Relaxed structures: MgCoNi3O8

Biaxial strain was applied to MgCoNi3O8 in the (11-20) plane. Positive strain is tensile. Indices refer to the conventional cell of the ordered crystal (R-3m). The atoms and the rest of the lattice relaxed, so that the only stress is the imposed one.

MgCoNi3O8 (R-3m), relaxed in r2SCAN:
{"group": "R-3m", "cell": {"a": 5.569, "c": 14.527}, "sites": [["Co", "3b", 0, 0, 0.5], ["Mg", "3a", 0, 0, 0], ["Ni", "9d", 0, 0.5, 0.5], ["O", "6c", 0, 0, 0.2318], ["O", "18h", 0.0058, 0.5029, 0.7645]]}

MgCoNi3O8 (R-3m), relaxed in r2SCAN+rVV10:
{"group": "R-3m", "cell": {"a": 5.557, "c": 14.372}, "sites": [["Co", "3b", 0, 0, 0.5], ["Mg", "3a", 0, 0, 0], ["Ni", "9d", 0, 0.5, 0.5], ["O", "6c", 0, 0, 0.2329], ["O", "18h", 0.0052, 0.5026, 0.7638]]}

MgCoNi3O8 (R-3m), relaxed in HISS (doubtful: the cell's symmetry or starting geometry may have kept it from a lower structure):
{"group": "R-3m", "cell": {"a": 5.52, "c": 14.645}, "sites": [["Co", "3b", 0, 0, 0.5], ["Mg", "3a", 0, 0, 0], ["Ni", "9d", 0, 0.5, 0.5], ["O", "6c", 0, 0, 0.2283], ["O", "18h", 0.0069, 0.5034, 0.7658]]}

MgCoNi3O8 (R-3m), -3% biaxial strain in the (11-20) plane, relaxed in r2SCAN:
{"group": "C2/m", "cell": {"a": 9.358, "b": 5.655, "c": 5.638, "beta": 123.59}, "sites": [["Co", "2d", 0, 0.5, 0.5], ["Mg", "2a", 0, 0, 0], ["Ni", "2c", 0, 0, 0.5], ["Ni", "4f", 0.25, 0.25, 0.5], ["O", "4i", 0.2358, 0, 0.7038], ["O", "4i", 0.2405, 0.5, 0.7127], ["O", "8j", 0.0128, 0.2467, 0.2877]]}

MgCoNi3O8 (R-3m), -3% biaxial strain in the (11-20) plane, relaxed in PBEsol:
{"group": "C2/m", "cell": {"a": 9.372, "b": 5.667, "c": 5.632, "beta": 123.69}, "sites": [["Co", "2d", 0, 0.5, 0.5], ["Mg", "2a", 0, 0, 0], ["Ni", "2c", 0, 0, 0.5], ["Ni", "4f", 0.25, 0.25, 0.5], ["O", "4i", 0.2358, 0, 0.7028], ["O", "4i", 0.239, 0.5, 0.7115], ["O", "8j", 0.0123, 0.2483, 0.2885]]}

MgCoNi3O8 (R-3m), -3% biaxial strain in the (11-20) plane, relaxed in r2SCAN+rVV10:
{"group": "C2/m", "cell": {"a": 9.336, "b": 5.644, "c": 5.593, "beta": 123.81}, "sites": [["Co", "2d", 0, 0.5, 0.5], ["Mg", "2a", 0, 0, 0], ["Ni", "2c", 0, 0, 0.5], ["Ni", "4f", 0.25, 0.25, 0.5], ["O", "4i", 0.2369, 0, 0.7069], ["O", "4i", 0.2408, 0.5, 0.7147], ["O", "8j", 0.0118, 0.2472, 0.2855]]}

MgCoNi3O8 (R-3m), -3% biaxial strain in the (11-20) plane, relaxed in HSE06:
{"group": "C2/m", "cell": {"a": 9.319, "b": 5.638, "c": 5.672, "beta": 123.21}, "sites": [["Co", "2d", 0, 0.5, 0.5], ["Mg", "2a", 0, 0, 0], ["Ni", "2c", 0, 0, 0.5], ["Ni", "4f", 0.25, 0.25, 0.5], ["O", "4i", 0.2339, 0, 0.6967], ["O", "4i", 0.2403, 0.5, 0.7115], ["O", "8j", 0.0153, 0.246, 0.2918]]}

MgCoNi3O8 (R-3m), -1.5% biaxial strain in the (11-20) plane, relaxed in r2SCAN:
{"group": "C2/m", "cell": {"a": 9.503, "b": 5.611, "c": 5.725, "beta": 123.59}, "sites": [["Co", "2d", 0, 0.5, 0.5], ["Mg", "2a", 0, 0, 0], ["Ni", "2c", 0, 0, 0.5], ["Ni", "4f", 0.25, 0.25, 0.5], ["O", "4i", 0.2337, 0, 0.6996], ["O", "4i", 0.2394, 0.5, 0.7097], ["O", "8j", 0.0145, 0.2463, 0.2907]]}

MgCoNi3O8 (R-3m), -1.5% biaxial strain in the (11-20) plane, relaxed in PBEsol:
{"group": "C2/m", "cell": {"a": 9.517, "b": 5.621, "c": 5.719, "beta": 123.69}, "sites": [["Co", "2d", 0, 0.5, 0.5], ["Mg", "2a", 0, 0, 0], ["Ni", "2c", 0, 0, 0.5], ["Ni", "4f", 0.25, 0.25, 0.5], ["O", "4i", 0.2336, 0, 0.6986], ["O", "4i", 0.2379, 0.5, 0.7084], ["O", "8j", 0.0142, 0.2478, 0.2918]]}

MgCoNi3O8 (R-3m), -1.5% biaxial strain in the (11-20) plane, relaxed in r2SCAN+rVV10:
{"group": "C2/m", "cell": {"a": 9.48, "b": 5.599, "c": 5.679, "beta": 123.81}, "sites": [["Co", "2d", 0, 0.5, 0.5], ["Mg", "2a", 0, 0, 0], ["Ni", "2c", 0, 0, 0.5], ["Ni", "4f", 0.25, 0.25, 0.5], ["O", "4i", 0.2347, 0, 0.7026], ["O", "4i", 0.2398, 0.5, 0.7118], ["O", "8j", 0.0136, 0.2467, 0.2885]]}

MgCoNi3O8 (R-3m), -1.5% biaxial strain in the (11-20) plane, relaxed in HSE06:
{"group": "C2/m", "cell": {"a": 9.463, "b": 5.591, "c": 5.759, "beta": 123.21}, "sites": [["Co", "2d", 0, 0.5, 0.5], ["Mg", "2a", 0, 0, 0], ["Ni", "2c", 0, 0, 0.5], ["Ni", "4f", 0.25, 0.25, 0.5], ["O", "4i", 0.2315, 0, 0.6915], ["O", "4i", 0.2391, 0.5, 0.7085], ["O", "8j", 0.0165, 0.2462, 0.2938]]}

MgCoNi3O8 (R-3m), -1.5% biaxial strain in the (11-20) plane, relaxed in HISS (doubtful: the cells may differ in a second way, such as a distortion that only some of them made, so their differences needn't come from the stated change):
{"group": "C2/m", "cell": {"a": 9.419, "b": 5.548, "c": 5.742, "beta": 123.15}, "sites": [["Co", "2d", 0, 0.5, 0.5], ["Mg", "2a", 0, 0, 0], ["Ni", "2c", 0, 0, 0.5], ["Ni", "4f", 0.25, 0.25, 0.5], ["O", "4i", 0.2291, 0, 0.6885], ["O", "4i", 0.24, 0.5, 0.7006], ["O", "8j", 0.0199, 0.2548, 0.2902]]}

MgCoNi3O8 (R-3m), +1.5% biaxial strain in the (11-20) plane, relaxed in r2SCAN:
{"group": "C2/m", "cell": {"a": 9.792, "b": 5.531, "c": 5.899, "beta": 123.59}, "sites": [["Co", "2d", 0, 0.5, 0.5], ["Mg", "2a", 0, 0, 0], ["Ni", "2c", 0, 0, 0.5], ["Ni", "4f", 0.25, 0.25, 0.5], ["O", "4i", 0.2302, 0, 0.6917], ["O", "4i", 0.2373, 0.5, 0.7029], ["O", "8j", 0.0172, 0.245, 0.2964]]}

MgCoNi3O8 (R-3m), +1.5% biaxial strain in the (11-20) plane, relaxed in PBEsol:
{"group": "C2/m", "cell": {"a": 9.807, "b": 5.538, "c": 5.893, "beta": 123.69}, "sites": [["Co", "2d", 0, 0.5, 0.5], ["Mg", "2a", 0, 0, 0], ["Ni", "2c", 0, 0, 0.5], ["Ni", "4f", 0.25, 0.25, 0.5], ["O", "4i", 0.2296, 0, 0.6908], ["O", "4i", 0.2359, 0.5, 0.7018], ["O", "8j", 0.0173, 0.2467, 0.2979]]}

MgCoNi3O8 (R-3m), +1.5% biaxial strain in the (11-20) plane, relaxed in r2SCAN+rVV10:
{"group": "C2/m", "cell": {"a": 9.769, "b": 5.518, "c": 5.852, "beta": 123.81}, "sites": [["Co", "2d", 0, 0.5, 0.5], ["Mg", "2a", 0, 0, 0], ["Ni", "2c", 0, 0, 0.5], ["Ni", "4f", 0.25, 0.25, 0.5], ["O", "4i", 0.2312, 0, 0.6947], ["O", "4i", 0.2377, 0.5, 0.7051], ["O", "8j", 0.0164, 0.2454, 0.2943]]}

MgCoNi3O8 (R-3m), +1.5% biaxial strain in the (11-20) plane, relaxed in HSE06 (doubtful: the cells may differ in a second way, such as a distortion that only some of them made, so their differences needn't come from the stated change):
{"group": "C2/m", "cell": {"a": 9.751, "b": 5.499, "c": 5.935, "beta": 123.21}, "sites": [["Co", "2d", 0, 0.5, 0.5], ["Mg", "2a", 0, 0, 0], ["Ni", "2c", 0, 0, 0.5], ["Ni", "4f", 0.25, 0.25, 0.5], ["O", "4i", 0.2265, 0, 0.6855], ["O", "4i", 0.2364, 0.5, 0.6966], ["O", "8j", 0.0141, 0.2416, 0.2972]]}

MgCoNi3O8 (R-3m), +1.5% biaxial strain in the (11-20) plane, relaxed in HISS (doubtful: the cells may differ in a second way, such as a distortion that only some of them made, so their differences needn't come from the stated change):
{"group": "C2/m", "cell": {"a": 9.705, "b": 5.476, "c": 5.917, "beta": 123.15}, "sites": [["Co", "2d", 0, 0.5, 0.5], ["Mg", "2a", 0, 0, 0], ["Ni", "2c", 0, 0, 0.5], ["Ni", "4f", 0.25, 0.25, 0.5], ["O", "4i", 0.2252, 0, 0.6873], ["O", "4i", 0.2363, 0.5, 0.6915], ["O", "8j", 0.0142, 0.2399, 0.299]]}

MgCoNi3O8 (R-3m), +3% biaxial strain in the (11-20) plane, relaxed in r2SCAN:
{"group": "C2/m", "cell": {"a": 9.937, "b": 5.497, "c": 5.987, "beta": 123.59}, "sites": [["Co", "2d", 0, 0.5, 0.5], ["Mg", "2a", 0, 0, 0], ["Ni", "2c", 0, 0, 0.5], ["Ni", "4f", 0.25, 0.25, 0.5], ["O", "4i", 0.2287, 0, 0.6881], ["O", "4i", 0.2362, 0.5, 0.6994], ["O", "8j", 0.0184, 0.2445, 0.2992]]}

MgCoNi3O8 (R-3m), +3% biaxial strain in the (11-20) plane, relaxed in PBEsol:
{"group": "C2/m", "cell": {"a": 9.952, "b": 5.501, "c": 5.98, "beta": 123.69}, "sites": [["Co", "2d", 0, 0.5, 0.5], ["Mg", "2a", 0, 0, 0], ["Ni", "2c", 0, 0, 0.5], ["Ni", "4f", 0.25, 0.25, 0.5], ["O", "4i", 0.2279, 0, 0.687], ["O", "4i", 0.235, 0.5, 0.6985], ["O", "8j", 0.0186, 0.2462, 0.3008]]}

MgCoNi3O8 (R-3m), +3% biaxial strain in the (11-20) plane, relaxed in r2SCAN+rVV10:
{"group": "C2/m", "cell": {"a": 9.913, "b": 5.483, "c": 5.939, "beta": 123.81}, "sites": [["Co", "2d", 0, 0.5, 0.5], ["Mg", "2a", 0, 0, 0], ["Ni", "2c", 0, 0, 0.5], ["Ni", "4f", 0.25, 0.25, 0.5], ["O", "4i", 0.2297, 0, 0.691], ["O", "4i", 0.2367, 0.5, 0.7017], ["O", "8j", 0.0177, 0.2449, 0.2971]]}

MgCoNi3O8 (R-3m), +3% biaxial strain in the (11-20) plane, relaxed in HSE06 (doubtful: the cells may differ in a second way, such as a distortion that only some of them made, so their differences needn't come from the stated change):
{"group": "C2/m", "cell": {"a": 9.895, "b": 5.473, "c": 6.022, "beta": 123.21}, "sites": [["Co", "2d", 0, 0.5, 0.5], ["Mg", "2a", 0, 0, 0], ["Ni", "2c", 0, 0, 0.5], ["Ni", "4f", 0.25, 0.25, 0.5], ["O", "4i", 0.2242, 0, 0.6828], ["O", "4i", 0.2353, 0.5, 0.6921], ["O", "8j", 0.0153, 0.2409, 0.3]]}

MgCoNi3O8 (R-3m), +3% biaxial strain in the (11-20) plane, relaxed in HISS (doubtful: the cells may differ in a second way, such as a distortion that only some of them made, so their differences needn't come from the stated change):
{"group": "C2/m", "cell": {"a": 9.849, "b": 5.451, "c": 6.004, "beta": 123.15}, "sites": [["Co", "2d", 0, 0.5, 0.5], ["Mg", "2a", 0, 0, 0], ["Ni", "2c", 0, 0, 0.5], ["Ni", "4f", 0.25, 0.25, 0.5], ["O", "4i", 0.2232, 0, 0.6819], ["O", "4i", 0.235, 0.5, 0.6893], ["O", "8j", 0.0158, 0.2399, 0.3019]]}

MgCoNi3O8 (R-3m), +3% biaxial strain in the (11-20) plane, other dimensions held, relaxed in r2SCAN:
{"group": "C2/m", "cell": {"a": 9.937, "b": 5.57, "c": 5.987, "beta": 123.59}, "sites": [["Co", "2d", 0, 0.5, 0.5], ["Mg", "2a", 0, 0, 0], ["Ni", "2c", 0, 0, 0.5], ["Ni", "4f", 0.25, 0.25, 0.5], ["O", "4i", 0.2285, 0, 0.6865], ["O", "4i", 0.2364, 0.5, 0.6984], ["O", "8j", 0.0188, 0.2442, 0.3006]]}

MgCoNi3O8 (R-3m), +3% biaxial strain in the (11-20) plane, other dimensions held, relaxed in PBEsol:
{"group": "C2/m", "cell": {"a": 9.952, "b": 5.578, "c": 5.98, "beta": 123.69}, "sites": [["Co", "2d", 0, 0.5, 0.5], ["Mg", "2a", 0, 0, 0], ["Ni", "2c", 0, 0, 0.5], ["Ni", "4f", 0.25, 0.25, 0.5], ["O", "4i", 0.2277, 0, 0.6852], ["O", "4i", 0.235, 0.5, 0.6971], ["O", "8j", 0.0191, 0.2459, 0.3024]]}

MgCoNi3O8 (R-3m), +3% biaxial strain in the (11-20) plane, other dimensions held, relaxed in r2SCAN+rVV10:
{"group": "C2/m", "cell": {"a": 9.913, "b": 5.557, "c": 5.939, "beta": 123.81}, "sites": [["Co", "2d", 0, 0.5, 0.5], ["Mg", "2a", 0, 0, 0], ["Ni", "2c", 0, 0, 0.5], ["Ni", "4f", 0.25, 0.25, 0.5], ["O", "4i", 0.2294, 0, 0.6894], ["O", "4i", 0.2368, 0.5, 0.7006], ["O", "8j", 0.0181, 0.2446, 0.2985]]}

MgCoNi3O8 (R-3m), +3% biaxial strain in the (11-20) plane, other dimensions held, relaxed in HSE06 (doubtful: the cells may differ in a second way, such as a distortion that only some of them made, so their differences needn't come from the stated change):
{"group": "C2/m", "cell": {"a": 9.895, "b": 5.546, "c": 6.022, "beta": 123.21}, "sites": [["Co", "2d", 0, 0.5, 0.5], ["Mg", "2a", 0, 0, 0], ["Ni", "2c", 0, 0, 0.5], ["Ni", "4f", 0.25, 0.25, 0.5], ["O", "4i", 0.2242, 0, 0.6816], ["O", "4i", 0.2353, 0.5, 0.6902], ["O", "8j", 0.0152, 0.2401, 0.3012]]}

MgCoNi3O8 (R-3m), +3% biaxial strain in the (11-20) plane, other dimensions held, relaxed in HISS (doubtful: the cells may differ in a second way, such as a distortion that only some of them made, so their differences needn't come from the stated change):
{"group": "C2/m", "cell": {"a": 9.849, "b": 5.521, "c": 6.004, "beta": 123.15}, "sites": [["Co", "2d", 0, 0.5, 0.5], ["Mg", "2a", 0, 0, 0], ["Ni", "2c", 0, 0, 0.5], ["Ni", "4f", 0.25, 0.25, 0.5], ["O", "4i", 0.2232, 0, 0.6814], ["O", "4i", 0.235, 0.5, 0.6874], ["O", "8j", 0.016, 0.2392, 0.3032]]}
